Relaxed structures: amorphous SiO2/HfO2 with an oxide layer of 75% Cs and 25% Dy

Each slab has the added oxide between SiO2 below and HfO2 above. Learned potentials melted, quenched and relaxed it. DFT then relaxed only its middle, for up to 12 steps.

A slab (Cs6Dy2Hf24O102Si24), relaxed in r2SCAN:
158
Lattice="10.5 0 0 0 10.5 0 0 0 31" pbc="T T F"
O 4.485 0.013 5.221
O 4.401 7.62 5.284
O 4.502 2.638 5.767
Si 3.951 9.093 5.82
O 2.312 8.982 5.861
O 3.802 5.15 5.963
Si 5.057 1.201 6.218
O 6.688 1.162 6.383
O 2.048 3.235 6.595
Si 3.596 3.694 6.611
Si 4.222 6.594 6.564
O 0.42 6.954 6.998
Si 1.615 8.083 7.07
O 10.227 4.294 7.221
O 8.996 0.065 7.27
O 5.656 6.439 7.307
O 4.698 9.013 7.284
O 8.428 6.353 7.496
O 2.917 7.122 7.479
Si 7.608 0.792 7.699
O 4.47 0.941 7.735
Si 0.862 3.185 7.695
Si 9.959 5.845 7.737
O 0.477 1.61 7.878
O 0.916 9.347 7.871
Si 10.395 0.1 8.132
O 4.059 3.789 8.159
Si 6.963 6.134 8.199
Si 5.059 10.08 8.431
O 6.933 4.547 8.489
O 8.03 2.126 8.57
O 6.671 10.283 8.598
O 1.39 3.783 9.122
O 10.242 5.824 9.333
Si 7.223 3.247 9.415
O 6.864 6.995 9.509
Si 4.289 3.209 9.644
O 9.916 10.318 9.66
O 5.787 2.572 9.779
O 3.245 2.018 9.941
O 4.288 10.083 9.89
Si 0.731 4.838 10.16
Cs 4.271 7.221 10.363
O 1.748 0.039 10.722
Si 3.243 0.62 10.708
O 8.042 3.261 10.838
O 4.18 4.35 10.764
O 1.735 5.796 10.946
Si 0.163 0.048 11.077
O 10.441 3.962 11.224
O 9.995 1.432 11.572
Si 9.376 2.921 11.766
Cs 6.903 0.453 12.006
Cs 8.322 6.493 11.961
O 3.722 0.81 12.224
O 10.361 9.389 12.162
Si 4.557 4.595 12.375
O 5.761 5.557 12.618
Si 1.798 6.017 12.594
O 1.808 7.674 12.765
O 4.763 3.079 12.979
O 3.218 5.344 12.985
O 8.993 2.992 13.306
O 0.533 5.415 13.286
Si 0.638 8.642 13.444
Si 3.917 1.805 13.563
O 10.06 7.784 14.261
Cs 4.374 7.898 14.342
O 1.325 9.833 14.301
O 4.959 0.774 14.357
O 2.74 2.279 14.489
Si 9.163 3.497 14.896
O 8.633 5.038 14.878
Hf 0.005 5.938 15.223
O 0.201 3.762 15.442
O 1.929 6.394 15.537
O 8.429 2.432 15.83
Cs 5.951 4.676 15.781
Cs 8.387 9.639 15.907
Si 1.49 10.204 15.933
Si 4.622 0.522 15.95
O 3.106 10.45 16.137
O 0.739 1.067 16.356
O 4.735 1.972 16.644
Dy 1.909 2.829 16.553
O 5.545 9.879 16.595
O 1.022 8.905 16.722
O 3.914 7.594 17.031
O 10.482 6.106 17.235
Hf 1.92 7.178 17.38
Dy 9.155 2.182 17.905
O 9.424 0.062 18.337
Hf 4.666 8.91 18.285
O 8.485 4.559 18.388
O 2.524 5.495 18.428
Hf 4.94 2.197 18.636
O 2.91 2.271 18.599
O 0.474 3.361 18.567
O 5.199 4.207 18.561
O 7.058 2.195 18.655
O 2.802 8.976 18.949
O 7.531 8.336 19.125
Hf 10.15 5.406 19.154
O 5.196 0.247 19.309
O 0.402 7.441 19.325
O 5.096 7.394 19.496
Hf 4.092 5.595 19.657
Hf 9.232 9.227 19.667
Hf 7.147 3.987 19.759
Hf 1.831 2.872 20.19
Hf 1.885 8.326 20.55
O 5.669 2.627 20.716
O 6.038 5.389 20.705
O 8.777 6.185 20.653
Hf 6.771 7.291 20.704
O 8.57 3.217 20.831
O 8.361 0.264 20.881
Hf 6.405 0.638 20.909
O 0.709 4.572 20.914
O 2.784 6.566 20.933
O 3.409 4.141 21.003
O 0.188 9.35 21.132
O 0.579 1.874 21.384
O 6.041 9.301 21.513
O 3.137 1.823 21.586
O 8.352 8.379 21.804
O 2.765 8.985 22.166
Hf 9.875 3.366 22.27
Hf 2.186 5.194 22.447
Hf 4.739 3.23 22.544
Hf 9.532 6.926 22.691
O 5.671 7.09 22.721
Hf 9.507 10.321 22.685
O 5.651 1.328 22.831
O 1.106 6.698 22.976
Hf 2.009 1.607 23.211
O 9.199 5.032 23.257
Hf 6.872 8.65 23.293
O 9.158 1.864 23.354
O 1.257 3.535 23.383
O 0.724 0.162 23.515
O 6.679 3.739 23.549
O 3.891 5.159 23.485
O 10.137 8.573 23.763
Hf 1.729 8.731 23.766
O 7.814 10.329 23.91
O 3.726 2.35 24.035
O 7.935 7.072 23.999
Hf 4.765 0.415 24.448
Hf 7.447 1.988 24.469
Hf 4.533 6.872 24.508
O 2.846 10.463 24.467
O 5.331 8.943 24.619
Hf 7.572 5.115 24.684
O 2.779 7.604 25.011
O 5.917 5.873 25.482
O 6.005 1.296 25.639
O 8.17 3.459 25.588

A slab (Cs6Dy2Hf24O102Si24), relaxed in r2SCAN:
158
Lattice="10.5 0 0 0 10.5 0 0 0 30" pbc="T T F"
O 0.985 2.749 5.105
O 1.237 5.369 5.232
O 4.037 5.784 5.303
O 2.121 0.061 5.479
O 10.129 0.573 5.48
O 2.299 7.861 5.457
O 9.185 4.072 5.688
Si 1.067 1.28 5.814
Si 0.334 4.105 5.803
O 6.572 4.59 5.791
Si 2.515 6.272 5.78
O 8.583 8.67 5.785
O 7.373 2.01 5.867
O 6.233 7.219 5.851
Si 5.492 5.781 6.117
Si 7.741 3.559 6.319
O 6.373 9.893 6.324
Si 1.964 9.177 6.354
Si 9.562 9.841 6.393
Si 7.108 8.425 6.484
Si 7.122 0.737 6.882
O 0.416 9.106 6.904
O 8.574 0.166 7.409
O 1.441 1.63 7.383
O 0.587 4.054 7.403
O 2.531 6.176 7.398
O 5.068 5.57 7.677
O 2.905 9.26 7.68
O 3.155 3.699 7.948
O 7.752 3.458 7.974
O 7.347 8.009 8.043
O 6.284 1.317 8.139
Si 1.657 3.068 8.12
Si 3.575 5.255 8.232
Si 7.314 2.304 9.004
Si 2.354 9.263 9.192
O 1.078 8.255 9.42
O 8.738 1.825 9.695
O 1.417 3.091 9.684
O 3.342 5.679 9.749
O 1.881 0.205 9.769
Si 7.354 7.89 9.761
O 8.997 8.02 9.928
Si 10.444 7.396 10.142
O 3.599 8.796 10.097
O 6.354 2.787 10.16
O 6.888 6.459 10.527
O 6.659 9.147 10.542
O 0.233 6.181 11.024
Si 9.405 1.89 11.195
Si 1.504 0.479 11.335
Si 1.422 3.287 11.277
O 10.373 0.579 11.437
Si 3.252 5.761 11.351
O 10.334 3.181 11.61
Si 6.611 2.408 11.72
Si 3.39 8.714 11.703
O 5.79 1.004 11.936
O 2.095 1.902 11.859
O 2.302 4.522 11.854
Si 6.351 5.575 11.888
O 4.744 5.693 11.899
O 2.785 7.215 11.952
Si 6.237 9.851 12.056
O 8.127 1.965 12.161
O 6.48 3.946 12.23
O 2.159 9.727 12.155
O 4.758 9.121 12.42
O 7.044 6.183 13.207
O 7.314 9.65 13.155
Cs 9.359 7.95 14.114
Si 6.946 5.31 14.665
O 8.132 4.223 14.788
Cs 2.538 6.872 14.931
O 5.413 4.88 14.966
Cs 8.524 1.342 15.197
Cs 1.718 3.33 15.551
O 7.258 6.311 15.927
Cs 3.973 10.316 15.874
O 0.892 0.614 16.071
O 0.372 5.87 16.577
O 4.349 7.268 16.798
Dy 8.833 4.907 16.854
Hf 5.308 5.399 17.021
O 10.089 8.58 17.132
O 3.925 4.075 17.347
Cs 7.324 8.687 17.405
Hf 0.632 10.181 17.692
O 9.308 3.012 17.801
O 6.853 4.178 17.761
O 2.132 8.809 17.843
Hf 0.472 7.077 18.092
O 5.011 9.631 18.483
O 9.496 0.679 18.748
O 9.229 6.233 18.694
Hf 3.861 7.935 18.721
O 1.88 1.09 18.834
O 2.278 6.498 18.902
O 5.448 6.512 18.85
O 5.798 1.706 19.008
Dy 3.712 2.699 19.065
Hf 7.534 2.811 19.196
Hf 0.18 2.478 19.295
O 1.668 3.779 19.445
O 0.386 9.374 20.118
Hf 5.495 0.024 20.219
O 7.29 9.514 20.237
O 9.407 3.615 20.252
O 4.064 4.262 20.444
O 7.062 4.26 20.407
O 3.638 9.264 20.444
Hf 2.278 5.39 20.554
Hf 8.952 5.525 20.585
Hf 5.602 5.61 20.608
Hf 2.071 10.445 20.614
Hf 9.017 10.384 20.574
O 3.791 1.308 20.93
O 7.641 1.484 20.898
O 0.362 6.272 20.949
O 0.341 1.383 21.035
O 3.838 6.721 21.025
O 7.364 6.691 21.082
O 2.102 0.202 22.668
O 5.611 0.206 22.666
O 9.112 0.205 22.661
O 2.1 5.454 22.67
O 5.609 5.459 22.666
O 9.107 5.458 22.672
O 2.105 2.726 22.868
O 5.608 2.73 22.858
O 9.106 2.733 22.86
O 2.115 7.979 22.865
O 5.614 7.982 22.856
O 9.117 7.98 22.864
Hf 7.359 1.615 23.147
Hf 0.354 1.612 23.151
Hf 3.858 1.615 23.153
Hf 0.364 6.863 23.158
Hf 3.864 6.866 23.151
Hf 7.364 6.865 23.152
Hf 5.609 4.2 24.247
Hf 5.617 9.448 24.248
Hf 9.117 9.451 24.249
Hf 2.106 4.198 24.253
Hf 9.106 4.199 24.253
Hf 2.115 9.448 24.253
O 0.358 0.237 24.622
O 3.86 0.239 24.621
O 7.368 0.239 24.617
O 0.358 5.487 24.63
O 3.856 5.49 24.619
O 7.355 5.491 24.625
O 0.352 3.046 24.68
O 3.86 3.05 24.678
O 7.356 3.049 24.676
O 0.369 8.295 24.685
O 3.87 8.298 24.68
O 7.364 8.299 24.678

A slab (Cs6Dy2Hf24O102Si24), relaxed in r2SCAN:
158
Lattice="10.5 0 0 0 10.5 0 0 0 30" pbc="T T F"
O 5.09 1.649 5.085
O 2.459 2.173 5.101
O 3.092 10.142 5.068
O 7.808 2.2 5.35
O 2.63 7.328 5.375
Si 3.602 1.123 5.57
O 6.095 4.151 5.612
O 10.441 2.784 5.665
O 9.418 0.23 5.828
Si 6.279 2.517 5.802
O 2.141 4.635 5.758
O 0.182 6.115 5.82
Si 3.26 8.761 5.918
Si 1.507 3.139 5.997
Si 9.194 1.832 6.127
O 4.846 8.746 6.141
Si 1.749 6.162 6.151
O 8.343 5.433 6.257
O 9.32 8.074 6.385
Si 6.777 5.261 6.602
O 6.265 6.781 6.557
O 7.219 9.412 6.68
Si 9.443 6.507 6.756
Si 8.832 9.543 6.781
Si 6.088 8.315 7.048
O 3.617 1.126 7.201
O 6.202 2.205 7.401
O 2.619 8.9 7.396
O 1.699 2.822 7.592
O 8.988 1.961 7.751
O 1.749 6.509 7.758
O 6.53 4.688 8.102
Si 3.077 2.262 8.228
O 4.138 3.494 8.328
O 9.324 9.931 8.28
O 9.465 6.393 8.388
Si 5.746 3.326 8.479
Si 2.61 7.685 8.47
O 5.972 8.357 8.68
O 3.969 6.852 8.784
Si 9.062 0.872 8.993
O 2.976 1.694 9.721
Si 5.452 7.253 9.749
O 1.787 7.954 9.835
O 7.67 0.941 9.852
Si 8.717 6.344 9.875
O 6.175 3.188 10.014
O 10.186 1.024 10.198
O 7.459 7.27 10.15
O 5.508 5.713 10.338
O 8.152 4.853 10.412
Si 6.578 4.592 10.777
Cs 2.711 4.99 10.789
O 10.107 6.447 10.782
O 10.184 8.991 10.837
O 4.742 8.12 10.943
Si 0.632 7.707 10.965
Si 7.35 0.695 11.427
Si 3.18 1.605 11.351
Si 10.161 10.453 11.492
O 6.118 10.204 11.611
O 3.433 10.452 11.59
O 4.574 2.286 11.866
Si 4.746 9.426 11.873
O 8.67 0.094 12.143
O 2.03 2.364 12.1
Cs 9.905 3.432 12.303
O 7.088 1.958 12.408
O 6.263 4.32 12.353
O 1.37 7.514 12.381
O 0.697 0.089 12.681
Si 5.749 2.826 12.867
Dy 2.231 9.215 13.332
O 4.437 9.018 13.384
O 5.394 2.747 14.398
Cs 6.774 10.368 14.904
Cs 2.476 2.048 14.952
O 2.017 9.326 15.458
O 4.401 10.233 16.423
Cs 4.884 5.172 16.636
Si 3.026 9.378 16.727
Cs 10.396 7.713 16.824
O 3.033 7.939 17.469
O 2.481 0.085 17.749
O 3.4 2.808 17.846
Hf 4.537 1.146 17.985
O 6.446 0.339 18.062
O 5.884 2.494 19.266
O 1.11 5.101 19.326
O 3.668 5.179 19.315
O 8.733 8.618 19.289
O 8.862 5.247 19.355
O 6.372 5.302 19.448
O 0.865 8.796 19.385
O 8.53 1.744 19.499
O 1.024 1.803 19.521
Dy 2.472 7.071 19.545
O 6.269 8.467 19.522
Hf 2.424 3.546 19.574
Hf 7.523 10.289 19.599
Hf 2.007 10.447 19.692
Hf 7.655 3.58 19.817
O 3.762 1.078 19.883
Hf 7.649 6.909 19.901
O 3.424 9.101 20.154
Hf 4.939 5.205 20.918
Hf 10.36 5.219 20.942
Hf 10.116 1.748 20.988
Hf 5.13 1.946 21.043
Hf 10.163 8.685 21
O 3.801 3.456 21.144
Hf 5.047 8.559 21.072
O 9.05 10.424 21.135
O 9.094 3.529 21.243
O 3.927 6.888 21.207
O 6.166 0.035 21.265
O 9.075 6.952 21.283
O 1.126 3.536 21.433
O 1.079 6.975 21.408
O 6.441 3.539 21.501
O 6.418 6.901 21.527
O 1.065 10.488 21.5
O 5.215 1.737 23.137
O 10.466 1.742 23.125
O 5.211 5.232 23.139
O 10.461 5.238 23.126
O 5.212 8.728 23.139
O 10.463 8.74 23.127
O 2.495 1.737 23.321
O 7.744 1.735 23.331
O 2.491 5.241 23.323
O 7.738 5.232 23.339
O 2.493 8.74 23.323
O 7.741 8.734 23.334
Hf 1.377 3.488 23.605
Hf 6.627 3.482 23.626
Hf 1.377 6.989 23.607
Hf 6.627 6.983 23.625
Hf 1.378 10.489 23.607
Hf 6.63 10.484 23.621
Hf 3.961 1.735 24.718
Hf 9.219 1.736 24.716
Hf 3.96 5.237 24.72
Hf 9.218 5.233 24.718
Hf 3.96 8.736 24.72
Hf 9.217 8.735 24.717
O 0.014 3.488 25.083
O 2.814 3.488 25.134
O 5.257 3.483 25.098
O 0.013 6.987 25.084
O 2.814 6.99 25.139
O 5.257 6.981 25.098
O 8.072 6.987 25.147
O 0.012 10.491 25.082
O 2.813 10.487 25.142
O 5.256 10.485 25.088
O 8.07 10.487 25.147
O 8.071 3.482 25.151

A slab (Cs6Dy2Hf24O102Si24), relaxed in r2SCAN:
158
Lattice="10.5 0 0 0 10.5 0 0 0 30" pbc="T T F"
O 4.387 8.602 5.094
O 2.157 7.042 5.234
O 7.006 9.18 5.259
O 1.742 9.541 5.312
O 4.971 0.527 5.504
O 9.665 8.575 5.521
Si 2.89 8.423 5.669
Si 5.517 9.542 5.811
O 5.868 2.868 5.949
O 10.315 5.756 5.914
O 10.125 0.453 6.042
O 2.182 4.626 5.974
O 7.888 6.806 6.018
O 8.047 4.34 6.118
Si 8.16 8.385 6.093
Si 0.329 9.527 6.132
Si 1.388 6 6.211
O 3.144 2.26 6.257
Si 4.702 1.822 6.415
O 0.4 2.81 6.432
Si 8.85 5.644 6.582
Si 1.938 3.24 6.736
Si 7.188 3.207 6.84
Si 9.874 1.693 7.013
O 8.286 2.009 6.996
O 3.113 8.473 7.286
O 5.635 9.435 7.424
O 1.496 6.551 7.743
O 8.072 8.752 7.687
O 0.643 9.047 7.669
O 4.987 1.571 8.008
O 8.966 5.626 8.206
Si 1.843 8.073 8.211
O 1.97 3.516 8.321
O 6.578 3.609 8.31
O 10.328 1.296 8.498
Si 6.776 9.222 8.551
O 6.042 7.768 8.954
Si 5.498 2.676 9.116
O 3.905 5.838 9.058
Si 2.996 4.462 9.28
O 8.266 1.149 9.549
Si 9.74 0.504 9.722
O 4.199 3.437 9.674
Si 8.092 5.711 9.737
O 2.251 8.36 9.74
Si 5.191 6.702 9.764
O 9.76 9.393 9.869
O 6.422 5.609 10.013
O 6.605 9.94 9.988
O 0.295 6.766 10.333
O 8.359 7.23 10.327
O 6.022 1.945 10.492
O 1.969 4.623 10.502
Si 7.173 0.809 10.647
O 8.738 4.531 10.655
Si 9.736 7.971 10.712
O 10.399 1.177 11.014
O 4.382 7.55 10.981
Si 1.093 5.722 11.318
Si 2.789 7.963 11.257
Cs 2.839 1.495 11.737
O 2.228 6.636 12.003
O 7.964 0.655 12.057
O 10.009 8.391 12.235
O 2.115 9.164 12.177
Si 9.103 4.385 12.31
Si 9.522 1.224 12.403
O 0.17 4.95 12.352
O 9.335 2.774 12.744
O 8.119 5.153 13.236
Si 0.636 9.165 13.197
O 10.439 0.234 13.297
Cs 5.393 4.895 14.029
O 0.86 8.523 14.572
Cs 9.003 6.909 15.608
O 6.041 5.035 16.581
Cs 2.693 10.286 17.654
Cs 9.152 10.496 17.694
Cs 0.196 4.392 17.859
Dy 5.931 6.75 17.873
Dy 5.977 3.526 18.238
O 7.878 7.481 18.331
O 0.704 1.829 18.443
O 4.091 7.611 18.403
O 4.412 2.122 18.491
O 7.679 2.298 18.497
O 5.881 5.463 19.57
O 2.297 6.094 20.228
O 9.673 6.098 20.212
O 2.473 0.816 20.267
O 9.485 0.85 20.301
O 2.413 3.404 20.272
O 9.568 3.422 20.303
Hf 7.983 7.356 20.344
O 6.005 8.234 20.343
O 2.337 8.633 20.314
O 9.616 8.641 20.292
Hf 0.75 1.978 20.358
Hf 4.012 2.128 20.428
Hf 3.975 7.338 20.352
Hf 7.948 2.169 20.477
O 5.982 3.003 20.464
Hf 0.738 7.287 20.803
O 7.439 0.469 21.55
O 4.509 0.466 21.562
Hf 5.953 4.635 21.718
O 7.633 5.808 21.695
Hf 2.452 4.689 21.817
Hf 9.516 4.712 21.832
O 4.308 5.815 21.768
Hf 5.98 9.615 21.848
Hf 2.499 9.987 21.806
Hf 9.477 9.99 21.807
O 0.739 0.544 22.014
O 4.154 3.319 22.25
O 0.73 5.888 22.234
O 4.143 8.527 22.238
O 7.834 8.524 22.24
O 7.812 3.327 22.261
O 0.735 3.357 22.267
O 0.721 8.586 22.335
O 2.479 4.473 23.933
O 5.981 4.469 23.933
O 9.478 4.472 23.932
O 2.486 9.718 23.928
O 5.98 9.721 23.931
O 9.486 9.723 23.928
O 2.482 1.944 24.119
O 5.977 1.944 24.124
O 9.479 1.947 24.126
O 2.479 7.193 24.129
O 5.984 7.191 24.121
O 9.476 7.195 24.127
Hf 0.73 3.062 24.412
Hf 4.229 3.064 24.414
Hf 7.728 3.062 24.414
Hf 0.729 8.309 24.412
Hf 4.232 8.309 24.413
Hf 7.729 8.311 24.412
Hf 2.482 0.474 25.51
Hf 5.978 0.476 25.515
Hf 9.481 0.474 25.512
Hf 2.476 5.723 25.519
Hf 5.98 5.725 25.516
Hf 9.475 5.724 25.517
O 0.733 1.62 25.935
O 4.227 1.625 25.942
O 7.727 1.624 25.941
O 0.727 4.428 25.888
O 4.226 4.431 25.889
O 7.727 4.431 25.887
O 0.723 6.87 25.941
O 4.232 6.873 25.94
O 7.725 6.876 25.947
O 0.734 9.678 25.883
O 4.233 9.681 25.885
O 7.733 9.684 25.88

A slab (Cs6Dy2Hf24O102Si24), relaxed in r2SCAN:
158
Lattice="10.5 0 0 0 10.5 0 0 0 30" pbc="T T F"
O 1.002 2.716 5.194
O 2.278 7.878 5.215
O 2.104 0.169 5.256
O 9.487 4.816 5.311
O 1.642 5.239 5.322
O 3.65 2.209 5.459
O 10.461 9.365 5.518
Si 0.465 4.179 5.736
Si 2.14 1.703 5.808
Si 1.547 9.244 5.797
O 4.192 6.049 5.901
Si 2.596 6.413 5.92
O 9.032 7.354 5.901
O 7.857 9.764 5.864
O 6.905 5.936 5.959
O 5.622 3.816 6.058
O 6.033 1.217 6.23
Si 8.516 5.862 6.172
Si 9.152 8.893 6.33
Si 4.952 2.414 6.406
Si 5.515 5.344 6.573
Si 6.982 0.121 6.933
O 0.287 3.91 7.326
O 2.01 1.713 7.444
O 1.738 9.137 7.401
O 2.138 6.531 7.475
O 8.753 5.523 7.736
O 6.092 9.52 7.762
O 8.085 0.843 7.916
O 4.447 2.524 7.957
O 9.304 9.105 7.965
O 5.449 5.414 8.209
O 3.814 0.083 8.324
Si 2.284 7.912 8.297
Si 9.769 4.477 8.426
Si 3.244 1.565 8.486
O 3.886 8.082 8.546
Si 4.805 9.402 8.733
Si 8.774 10.325 8.987
O 8.769 3.6 9.316
O 0.463 5.077 9.487
O 10.005 0.571 9.7
O 1.678 7.367 9.692
O 3.393 5.042 9.79
Si 5.104 5.077 9.768
O 2.819 1.904 9.974
Si 1.88 5.736 10.074
O 6.211 3.836 10.191
O 7.732 9.87 10.205
O 5.134 9.581 10.253
Si 7.83 3.524 10.669
O 5.505 6.315 10.738
Cs 9.169 7.23 10.908
Si 9.9 1.19 11.227
Si 6.389 9.799 11.217
O 8.505 2.076 11.276
Si 2.328 1.393 11.426
O 0.785 2.06 11.556
O 2.038 10.316 11.55
O 1.748 5.808 11.687
O 8.149 4.58 11.826
O 6.017 0.6 12.072
O 6.392 8.411 12.063
Si 5.302 7.136 12.168
O 9.994 10.373 12.197
O 3.723 7.558 12.27
O 3.5 1.78 12.463
O 1.075 8.165 12.557
Si 2.246 6.993 12.775
Si 1.007 9.801 12.752
Si 5.019 1.469 13.1
O 5.695 2.906 13.281
O 5.787 6.285 13.411
Dy 6.94 4.522 13.652
Cs 0.453 4.109 13.8
O 2.186 6.382 14.215
O 1.242 10.295 14.21
O 4.92 0.681 14.497
Cs 9.475 8.062 15.024
O 8.367 4.223 15.197
O 7.712 10.414 16.07
Hf 5.934 0.779 16.249
Cs 2.9 8.58 16.184
Cs 3.791 4.67 16.252
Cs 0.76 1.522 16.531
O 6.563 6.026 16.93
O 5.836 2.607 16.985
Hf 8.113 4.941 17.01
O 9.799 5.867 17.411
O 10.138 9.488 17.412
O 4.942 10.089 17.351
Hf 8.245 9.848 17.947
O 6.961 0.745 18.607
O 7.461 4.109 18.723
O 2.101 4.797 18.698
O 7.214 8.32 18.72
O 1.698 0.384 18.865
O 1.768 7.721 18.891
O 4.527 7.947 18.99
Hf 5.967 2.555 19.08
Hf 0.494 5.921 19.104
Dy 5.734 6.18 19.085
O 4.699 4.106 19.287
Hf 0.512 9.289 19.264
Hf 5.406 9.761 19.382
O 4.524 1.25 19.627
O 9.136 9.886 19.835
O 9.904 7.458 19.932
O 9.992 4.434 19.985
Hf 2.741 0.779 20.516
Hf 3.005 4.478 20.457
Hf 3.09 7.755 20.526
Hf 8.201 4.354 20.628
Hf 8.184 8.198 20.602
O 4.236 6.129 20.769
O 7.275 6.188 20.753
O 3.959 9.602 20.77
O 2.123 2.666 20.946
O 6.924 2.807 20.909
O 1.666 6.074 20.988
O 6.661 9.465 21.011
O 1.489 9.554 21.056
O 2.86 0.889 22.679
O 8.107 0.885 22.667
O 2.863 4.386 22.686
O 8.11 4.391 22.669
O 2.86 7.881 22.679
O 8.109 7.883 22.674
O 0.336 0.887 22.869
O 5.581 0.877 22.867
O 0.337 4.384 22.873
O 5.586 4.38 22.876
O 0.335 7.885 22.867
O 5.584 7.878 22.873
Hf 1.454 2.635 23.167
Hf 6.697 2.629 23.151
Hf 1.455 6.135 23.164
Hf 6.703 6.13 23.161
Hf 1.452 9.634 23.158
Hf 6.698 9.63 23.156
Hf 4.116 0.876 24.264
Hf 9.363 0.884 24.253
Hf 4.119 4.377 24.269
Hf 9.364 4.384 24.256
Hf 4.116 7.876 24.264
Hf 9.367 7.884 24.256
O 2.824 2.629 24.642
O 8.072 2.636 24.618
O 2.824 6.136 24.641
O 8.074 6.135 24.635
O 2.825 9.633 24.63
O 8.072 9.64 24.625
O 0.012 2.633 24.688
O 5.268 2.624 24.686
O 0.014 6.136 24.682
O 5.268 6.126 24.691
O 0.013 9.634 24.681
O 5.267 9.626 24.689

A slab (Cs6Dy2Hf24O102Si24), relaxed in r2SCAN:
158
Lattice="10.5 0 0 0 10.5 0 0 0 30" pbc="T T F"
O 3.56 4.599 5.109
O 1.228 3.155 5.312
O 5.62 2.829 5.436
O 6.222 5.467 5.364
O 1.014 5.761 5.462
O 0.452 0.403 5.707
O 6.392 0.08 5.82
Si 5.069 4.354 5.756
Si 2.032 4.522 5.761
O 8.871 6.285 5.777
O 6.923 8.059 5.885
O 0.21 8.219 5.967
Si 7.275 6.494 6.119
Si 0.953 1.858 6.273
Si 10.4 6.647 6.264
Si 6.131 1.59 6.388
Si 10.399 9.663 6.64
Si 7.186 9.444 6.699
O 8.786 9.761 6.81
O 2.431 1.623 6.883
O 7.603 1.926 6.947
O 10.278 2.245 7.327
O 4.848 4.446 7.363
O 2.263 4.556 7.373
O 5.017 1.381 7.541
O 8.531 4.134 7.703
O 7.056 6.276 7.71
Si 8.781 2.547 7.835
O 0.083 6.417 7.874
Si 3.51 1.493 8.075
O 0.661 9.747 8.085
O 6.623 9.384 8.235
Si 3.548 4.322 8.332
Si 7.683 5.137 8.641
O 3.064 0.186 8.884
O 3.448 2.837 8.979
Si 0.704 7.119 9.23
Si 1.766 9.767 9.249
O 8.637 1.96 9.332
O 1.998 8.131 9.272
O 6.701 4.255 9.602
O 3.79 5.303 9.59
O 8.579 5.892 9.754
Si 6.383 9.249 9.823
O 10.017 7.982 9.947
O 1.08 5.848 10.146
O 6.74 0.237 10.341
O 4.91 8.81 10.296
O 1.109 0.04 10.487
O 7.43 8.192 10.463
Si 7.965 1.235 10.617
Si 8.718 7.271 10.594
Si 6.704 3.899 11.193
Si 4.024 5.24 11.201
O 9.103 0.42 11.416
O 7.193 2.385 11.483
O 5.151 4.128 11.645
Si 1.228 5.546 11.717
Si 0.198 0.251 11.82
O 4.444 6.67 11.775
Si 4.442 8.34 11.835
O 2.63 4.725 11.91
O 2.856 8.783 11.982
O 10.439 4.624 12.149
O 7.666 4.75 12.159
O 8.993 6.892 12.15
O 0.64 1.557 12.608
O 1.253 6.837 12.66
O 0.367 9.363 12.661
Si 9.051 5.377 12.769
Cs 3.61 1.203 12.929
O 5.327 8.987 12.945
Si 1.659 8.408 13.065
Dy 0.104 3.005 14.123
Cs 7.687 9.984 14.121
O 9.221 5.093 14.31
O 2.021 8.471 14.582
Cs 6.386 3.981 15.042
O 8.995 2.148 15.081
O 1.948 2.561 15.195
Cs 2.79 5.903 15.492
Cs 9.706 7.547 16.198
O 7.266 9.193 16.894
Cs 4.074 9.496 17.003
Dy 9.182 2.447 17.169
Hf 1.937 2.501 17.153
O 0.465 3.892 17.23
O 0.451 0.982 17.271
O 3.531 3.76 17.414
O 7.634 3.957 17.445
O 1.822 8.78 18.638
Hf 7.518 9.799 18.645
O 5.932 0.575 18.741
O 2.47 1.093 18.68
O 8.828 0.946 18.771
O 2.212 6.072 18.775
O 9.219 6.121 18.851
O 9.447 8.932 18.853
Hf 0.544 10.217 18.906
O 5.667 5.595 19.002
Hf 0.456 4.958 19.093
Hf 3.773 4.665 19.185
Hf 7.612 4.709 19.226
O 9.515 3.573 19.548
O 1.862 3.631 19.688
O 7.22 8.276 20.004
O 4.12 8.258 20.103
O 4.276 2.998 20.157
O 7.168 3.027 20.273
Hf 2.22 7.57 20.276
Hf 5.696 1.539 20.403
Hf 9.276 7.498 20.419
Hf 2.492 1.877 20.465
Hf 8.945 1.911 20.517
Hf 5.63 7.08 20.498
O 0.462 0.979 20.66
O 0.491 8.565 20.8
O 3.887 5.83 20.947
O 0.416 5.982 20.858
O 7.478 0.544 20.992
O 3.97 0.594 21.008
O 7.531 5.93 20.966
O 2.203 1.83 22.588
O 5.705 1.833 22.585
O 9.197 1.836 22.59
O 2.219 7.079 22.581
O 5.712 7.082 22.581
O 9.204 7.084 22.588
O 2.211 4.552 22.781
O 5.711 4.554 22.784
O 9.211 4.558 22.791
O 2.208 9.804 22.777
O 5.712 9.807 22.776
O 9.21 9.806 22.78
Hf 0.458 0.42 23.071
Hf 3.959 0.421 23.066
Hf 7.459 0.425 23.069
Hf 0.463 5.667 23.071
Hf 3.963 5.67 23.068
Hf 7.459 5.673 23.073
Hf 2.209 3.083 24.174
Hf 5.708 3.084 24.174
Hf 9.207 3.085 24.178
Hf 2.213 8.332 24.166
Hf 5.712 8.335 24.166
Hf 9.21 8.336 24.171
O 0.453 1.788 24.544
O 3.958 1.79 24.541
O 7.452 1.791 24.546
O 0.468 7.038 24.538
O 3.966 7.041 24.539
O 7.456 7.043 24.546
O 0.463 4.23 24.603
O 3.957 4.233 24.599
O 7.458 4.235 24.603
O 0.461 9.479 24.597
O 3.96 9.483 24.591
O 7.462 9.485 24.594
